Relaxed structures: Cmcm ZrSi2(010) on I4/mmm MoSi2(001)

4 cells of ZrSi2(010) on 5 of MoSi2(001), with [100] along [120]; the film is strained by −2.4% and −2.9% in the plane and +2.4% along its normal. The learned potential PET-MAD placed the film on the substrate, for up to three pairs of terminations. DFT then relaxed up to 6 Å on each side of the interface, with the rest of the substrate held and the rest of the film rigid, and the same atoms of each slab alone.

The interface (15 Mo, 62 Si and 16 Zr atoms), relaxed in r2SCAN+rVV10:
93
Lattice="3.1979 6.3958 0 -6.3958 3.1979 0 0 0 38.4" pbc="T T F"
Si -1.597 1.596 6.615
Si -4.794 4.794 6.615
Si -1.597 4.794 6.615
Si 1.601 4.794 6.615
Si -1.596 7.992 6.615
Mo -3.198 3.196 7.854
Mo 0 3.196 7.854
Mo -3.198 6.394 7.854
Mo 0 6.394 7.854
Mo 3.198 6.394 7.854
Si -1.599 1.598 9.111
Si -4.796 4.795 9.111
Si -1.599 4.795 9.111
Si 1.599 4.795 9.111
Si -1.598 7.993 9.111
Si 0 0 10.414
Si -3.198 3.198 10.414
Si 0 3.198 10.414
Si -3.198 6.396 10.414
Si 0 6.396 10.414
Mo -1.599 1.599 11.685
Mo -4.797 4.797 11.685
Mo -1.599 4.797 11.685
Mo 1.599 4.797 11.685
Mo -1.599 7.995 11.685
Si 0.002 0.004 12.99
Si -3.202 3.2 12.972
Si 0.002 3.197 12.991
Si -3.189 6.393 12.972
Si 0.002 6.393 12.991
Si -1.618 1.606 14.315
Si -4.79 4.827 14.311
Si -1.596 4.764 14.313
Si 1.625 4.792 14.31
Si -1.594 7.997 14.282
Mo -3.138 6.372 15.545
Mo 0.009 0.065 15.563
Mo -3.239 3.219 15.55
Mo -0.007 6.327 15.573
Mo 0.008 3.2 15.69
Si -1.878 1.648 16.797
Si 1.888 4.731 16.771
Si -1.584 8.008 16.757
Si -1.676 4.615 16.946
Si -4.718 4.968 16.916
Zr -3.946 3.234 18.841
Zr -2.29 6.431 18.854
Zr -0.591 1.65 18.975
Zr 0.745 4.833 19.002
Si 0.125 7.272 19.624
Si -3.166 8.801 19.619
Si -1.58 3.99 19.663
Si -4.66 5.682 19.668
Si -1.521 8.034 21.136
Si 0.079 3.236 21.226
Si -3.119 4.833 21.203
Si 1.68 6.437 21.197
Zr -2.328 2.433 22.097
Zr -5.512 4.029 22.08
Zr -0.723 5.644 22.082
Zr -3.909 7.24 22.095
Si -0.719 1.638 24.26
Si -3.917 3.237 24.26
Si -1.518 4.037 24.262
Si 0.879 4.836 24.26
Si -4.716 5.636 24.262
Si -2.318 6.435 24.26
Si 0.081 7.234 24.262
Si -3.117 8.833 24.262
Zr 0.079 3.237 26.427
Zr -3.119 4.836 26.427
Zr 1.678 6.435 26.427
Zr -1.52 8.034 26.427
Si -2.319 2.437 27.283
Si -5.517 4.036 27.283
Si -0.72 5.635 27.283
Si -3.918 7.234 27.283
Si -0.72 1.637 28.837
Si -3.918 3.236 28.837
Si 0.879 4.835 28.837
Si -2.319 6.434 28.837
Zr -1.519 4.035 29.629
Zr -4.717 5.634 29.629
Zr 0.08 7.233 29.629
Zr -3.118 8.832 29.629
Si -2.313 2.437 31.84
Si 0.08 3.239 31.835
Si -5.511 4.036 31.84
Si -3.118 4.838 31.835
Si -0.714 5.635 31.84
Si 1.679 6.437 31.835
Si -3.912 7.234 31.84
Si -1.519 8.036 31.835

The strained slab of Cmcm ZrSi2(010) alone (32 Si and 16 Zr atoms), relaxed in r2SCAN+rVV10:
48
Lattice="3.1979 6.3958 0 -6.3958 3.1979 0 0 0 25.92" pbc="T T F"
Zr -0.666 1.629 6.532
Zr -3.864 3.228 6.533
Zr 0.933 4.828 6.532
Zr -2.265 6.428 6.533
Si -1.465 4.028 7.004
Si -4.663 5.627 7.007
Si 0.134 7.226 7.01
Si -3.064 8.825 7.015
Si 0.133 3.229 8.64
Si -3.064 4.828 8.64
Si 1.732 6.427 8.644
Si -1.464 8.025 8.644
Zr -2.264 2.43 9.58
Zr -5.463 4.028 9.58
Zr -0.666 5.627 9.58
Zr -3.864 7.226 9.58
Si -0.666 1.63 11.749
Si -3.864 3.229 11.749
Si 0.933 4.828 11.749
Si -2.265 6.427 11.749
Si -1.465 4.028 11.751
Si -4.663 5.627 11.751
Si 0.134 7.226 11.751
Si -3.064 8.825 11.751
Zr 0.133 3.228 13.916
Zr -3.065 4.827 13.916
Zr 1.732 6.426 13.916
Zr -1.466 8.025 13.916
Si -2.266 2.429 14.773
Si -5.464 4.028 14.773
Si -0.667 5.627 14.773
Si -3.865 7.226 14.773
Si -0.666 1.629 16.326
Si -3.864 3.228 16.326
Si 0.933 4.827 16.326
Si -2.265 6.426 16.326
Zr -1.465 4.027 17.118
Zr -4.663 5.626 17.118
Zr 0.134 7.225 17.118
Zr -3.064 8.824 17.118
Si -2.259 2.429 19.329
Si 0.134 3.231 19.324
Si -5.457 4.027 19.329
Si -3.064 4.83 19.324
Si -0.66 5.626 19.329
Si 1.733 6.429 19.324
Si -3.858 7.225 19.329
Si -1.465 8.028 19.324

The interface (15 Mo, 62 Si and 16 Zr atoms), relaxed in r2SCAN+rVV10:
93
Lattice="3.1979 6.3958 0 -6.3958 3.1979 0 0 0 38.4" pbc="T T F"
Si -1.597 1.596 6.582
Si -4.794 4.794 6.582
Si -1.597 4.794 6.582
Si 1.601 4.794 6.582
Si -1.596 7.992 6.582
Mo -3.198 3.196 7.822
Mo 0 3.196 7.822
Mo -3.198 6.394 7.822
Mo 0 6.394 7.822
Mo 3.198 6.394 7.822
Si -1.599 1.598 9.078
Si -4.796 4.795 9.078
Si -1.599 4.795 9.078
Si 1.599 4.795 9.078
Si -1.598 7.993 9.078
Si 0 0 10.381
Si -3.198 3.198 10.381
Si 0 3.198 10.381
Si -3.198 6.396 10.381
Si 0 6.396 10.381
Mo -1.599 1.599 11.653
Mo -4.797 4.797 11.653
Mo -1.599 4.797 11.653
Mo 1.599 4.797 11.653
Mo -1.599 7.995 11.653
Si -3.2 3.2 12.949
Si 0.003 3.199 12.949
Si -3.198 6.396 12.916
Si -0.003 6.394 12.949
Si -3.196 9.591 12.949
Si -1.599 1.599 14.276
Si -4.823 4.804 14.259
Si -1.606 4.77 14.259
Si 1.605 4.822 14.258
Si -1.573 7.987 14.259
Mo -3.198 6.395 15.496
Mo -6.365 3.183 15.568
Mo -3.229 3.212 15.572
Mo 0.015 3.228 15.569
Mo -0.016 6.364 15.568
Si -1.6 1.597 16.747
Si -1.799 4.794 16.799
Si 1.802 4.802 16.796
Si -4.802 4.996 16.796
Si -1.596 7.792 16.797
Si -3.199 6.389 18.189
Si -4.788 3.195 18.287
Si 0.006 4.786 18.285
Si -1.595 1.589 18.998
Zr 0.834 2.391 19.446
Zr -2.392 4.019 19.445
Zr 2.404 5.557 19.445
Zr -0.826 7.184 19.444
Si 0.015 0.791 21.598
Si -3.203 2.389 21.597
Si -0.794 3.199 21.606
Si 1.602 3.968 21.59
Si -3.972 4.786 21.598
Si -1.592 5.608 21.589
Si 0.804 6.378 21.605
Si -2.414 7.988 21.597
Zr -1.594 1.59 23.797
Zr -4.792 3.189 23.797
Zr 0.005 4.788 23.797
Zr -3.193 6.387 23.797
Si 0.805 2.39 24.654
Si -2.393 3.989 24.654
Si 2.404 5.588 24.654
Si -0.794 7.187 24.654
Si -0.793 3.191 26.195
Si -3.991 4.79 26.195
Si 0.806 6.388 26.195
Si -2.392 7.987 26.195
Zr 0.006 0.792 27.049
Zr -3.192 2.391 27.049
Zr 1.605 3.99 27.049
Zr -1.593 5.589 27.049
Si -1.592 1.594 29.209
Si 0.805 2.393 29.21
Si -4.79 3.193 29.209
Si -2.393 3.992 29.21
Si 0.007 4.792 29.209
Si 2.404 5.591 29.21
Si -3.191 6.391 29.209
Si -0.794 7.19 29.21
Zr -0.797 3.192 31.344
Zr -3.995 4.791 31.344
Zr 0.802 6.389 31.344
Zr -2.396 7.988 31.344
Si 0.001 0.792 32.028
Si -3.197 2.391 32.028
Si 1.6 3.99 32.028
Si -1.598 5.589 32.028

The strained slab of Cmcm ZrSi2(010) alone (32 Si and 16 Zr atoms), relaxed in r2SCAN+rVV10:
48
Lattice="3.1979 6.3958 0 -6.3958 3.1979 0 0 0 26.88" pbc="T T F"
Si -1.593 1.59 6.912
Si -4.791 3.189 6.912
Si 0.006 4.788 6.912
Si -3.192 6.387 6.912
Zr 0.805 2.389 7.485
Zr -2.393 3.988 7.485
Zr 2.404 5.587 7.485
Zr -0.793 7.186 7.485
Si 0.006 0.79 9.632
Si -3.192 2.389 9.632
Si -0.793 3.189 9.64
Si 1.605 3.988 9.632
Si -3.991 4.788 9.64
Si -1.593 5.587 9.632
Si 0.806 6.387 9.64
Si -2.392 7.986 9.64
Zr -1.592 1.59 11.814
Zr -4.79 3.189 11.814
Zr 0.007 4.788 11.814
Zr -3.191 6.387 11.814
Si 0.806 2.39 12.671
Si -2.392 3.989 12.671
Si 2.405 5.588 12.671
Si -0.793 7.187 12.671
Si -0.792 3.191 14.212
Si -3.99 4.79 14.212
Si 0.807 6.389 14.212
Si -2.391 7.988 14.212
Zr 0.008 0.792 15.066
Zr -3.19 2.391 15.066
Zr 1.607 3.99 15.066
Zr -1.591 5.589 15.066
Si -1.591 1.594 17.226
Si 0.806 2.393 17.227
Si -4.788 3.193 17.226
Si -2.392 3.992 17.227
Si 0.008 4.792 17.226
Si 2.405 5.591 17.227
Si -3.189 6.391 17.226
Si -0.793 7.19 17.227
Zr -0.795 3.192 19.361
Zr -3.993 4.791 19.361
Zr 0.804 6.39 19.361
Zr -2.394 7.989 19.361
Si 0.003 0.793 20.045
Si -3.195 2.392 20.045
Si 1.602 3.99 20.045
Si -1.596 5.59 20.045

The interface (15 Mo, 62 Si and 16 Zr atoms), relaxed in r2SCAN+rVV10:
93
Lattice="3.1979 6.3958 0 -6.3958 3.1979 0 0 0 38.4" pbc="T T F"
Si -1.597 1.596 6.78
Si -4.794 4.794 6.78
Si -1.597 4.794 6.78
Si 1.601 4.794 6.78
Si -1.596 7.992 6.78
Mo -3.198 3.196 8.019
Mo 0 3.196 8.019
Mo -3.198 6.394 8.019
Mo 0 6.394 8.019
Mo 3.198 6.394 8.019
Si -1.599 1.598 9.275
Si -4.796 4.795 9.275
Si -1.599 4.795 9.275
Si 1.599 4.795 9.275
Si -1.598 7.993 9.275
Si 0 0 10.579
Si -3.198 3.198 10.579
Si 0 3.198 10.579
Si -3.198 6.396 10.579
Si 0 6.396 10.579
Mo -1.599 1.599 11.85
Mo -4.797 4.797 11.85
Mo -1.599 4.797 11.85
Mo 1.599 4.797 11.85
Mo -1.599 7.995 11.85
Si -3.198 3.198 13.121
Si 0.003 3.201 13.137
Si -3.202 6.399 13.136
Si 0.004 6.393 13.136
Si 3.195 6.393 13.137
Si -1.591 1.583 14.449
Si -4.805 4.813 14.449
Si -1.583 4.805 14.447
Si -1.615 7.986 14.447
Si 1.599 4.797 14.498
Mo -3.198 3.198 15.619
Mo 0.042 3.185 15.825
Mo -3.187 6.438 15.824
Mo -0.011 6.354 15.824
Mo 3.156 6.409 15.825
Si -1.702 4.717 16.949
Si -1.496 8.074 16.95
Si -1.68 1.703 16.956
Si -4.716 4.693 16.956
Si 1.599 4.797 17.139
Si 0.106 3.204 18.524
Si 0.008 6.286 18.518
Si 3.092 6.392 18.524
Si -3.207 6.503 18.516
Si -1.902 4.498 19.236
Si -1.297 8.293 19.236
Si -1.886 1.909 19.251
Si -4.51 4.484 19.25
Zr 1.602 4.797 20.357
Zr 0.001 1.599 21.13
Zr -1.598 6.395 21.118
Zr -3.197 3.197 21.279
Si -0.712 4.044 21.958
Si -3.996 5.698 21.966
Si 0.8 7.092 21.966
Si -2.484 8.746 21.958
Si 0.8 3.197 23.503
Si -2.397 4.796 23.503
Si 2.399 6.395 23.503
Si -0.799 7.994 23.503
Zr -1.598 2.398 24.358
Zr -4.796 3.997 24.358
Zr 0.001 5.596 24.358
Zr -3.197 7.194 24.358
Si 0.001 1.598 26.522
Si -3.197 3.196 26.522
Si -0.798 3.996 26.524
Si 1.6 4.795 26.522
Si -3.996 5.595 26.524
Si -1.598 6.394 26.522
Si 0.801 7.194 26.524
Si -2.397 8.793 26.524
Zr 0.799 3.195 28.659
Zr -2.399 4.794 28.659
Zr 2.398 6.393 28.659
Zr -0.8 7.992 28.659
Si -1.6 2.396 29.611
Si -4.798 3.995 29.611
Si -0.001 5.594 29.611
Si -3.199 7.193 29.611
Si -0.003 1.595 31.303
Si -3.201 3.195 31.303
Si 1.596 4.793 31.303
Si -1.602 6.392 31.303
Zr -0.803 3.997 31.68
Zr -4.001 5.596 31.68
Zr 0.796 7.194 31.68
Zr -2.402 8.793 31.68

The strained slab of Cmcm ZrSi2(010) alone (32 Si and 16 Zr atoms), relaxed in r2SCAN+rVV10:
48
Lattice="3.1979 6.3958 0 -6.3958 3.1979 0 0 0 25.92" pbc="T T F"
Si -1.592 2.399 6.521
Si -4.792 3.999 6.521
Si 0.004 5.598 6.521
Si -3.191 7.196 6.521
Si 0.805 3.197 6.569
Si -2.392 4.8 6.569
Si 2.405 6.399 6.569
Si -0.795 7.994 6.569
Zr 0.006 1.6 8.841
Zr -3.192 3.199 8.838
Zr 1.605 4.798 8.838
Zr -1.594 6.397 8.841
Si -0.794 3.998 9.601
Si -3.992 5.597 9.601
Si 0.805 7.196 9.601
Si -2.393 8.795 9.601
Si 0.804 3.2 11.151
Si -2.394 4.799 11.151
Si 2.403 6.398 11.151
Si -0.795 7.997 11.151
Zr -1.595 2.4 12.005
Zr -4.793 3.999 12.005
Zr 0.004 5.598 12.005
Zr -3.194 7.197 12.005
Si 0.004 1.6 14.169
Si -3.194 3.199 14.169
Si -0.795 3.998 14.171
Si 1.603 4.798 14.169
Si -3.992 5.597 14.171
Si -1.595 6.397 14.169
Si 0.804 7.196 14.171
Si -2.393 8.795 14.171
Zr 0.802 3.198 16.306
Zr -2.396 4.797 16.306
Zr 2.401 6.396 16.306
Zr -0.797 7.995 16.306
Si -1.597 2.398 17.259
Si -4.795 3.997 17.259
Si 0.002 5.596 17.259
Si -3.195 7.195 17.259
Si 0 1.598 18.951
Si -3.198 3.197 18.951
Si 1.599 4.796 18.951
Si -1.599 6.395 18.951
Zr -0.8 3.999 19.328
Zr -3.998 5.598 19.328
Zr 0.799 7.197 19.328
Zr -2.399 8.796 19.328
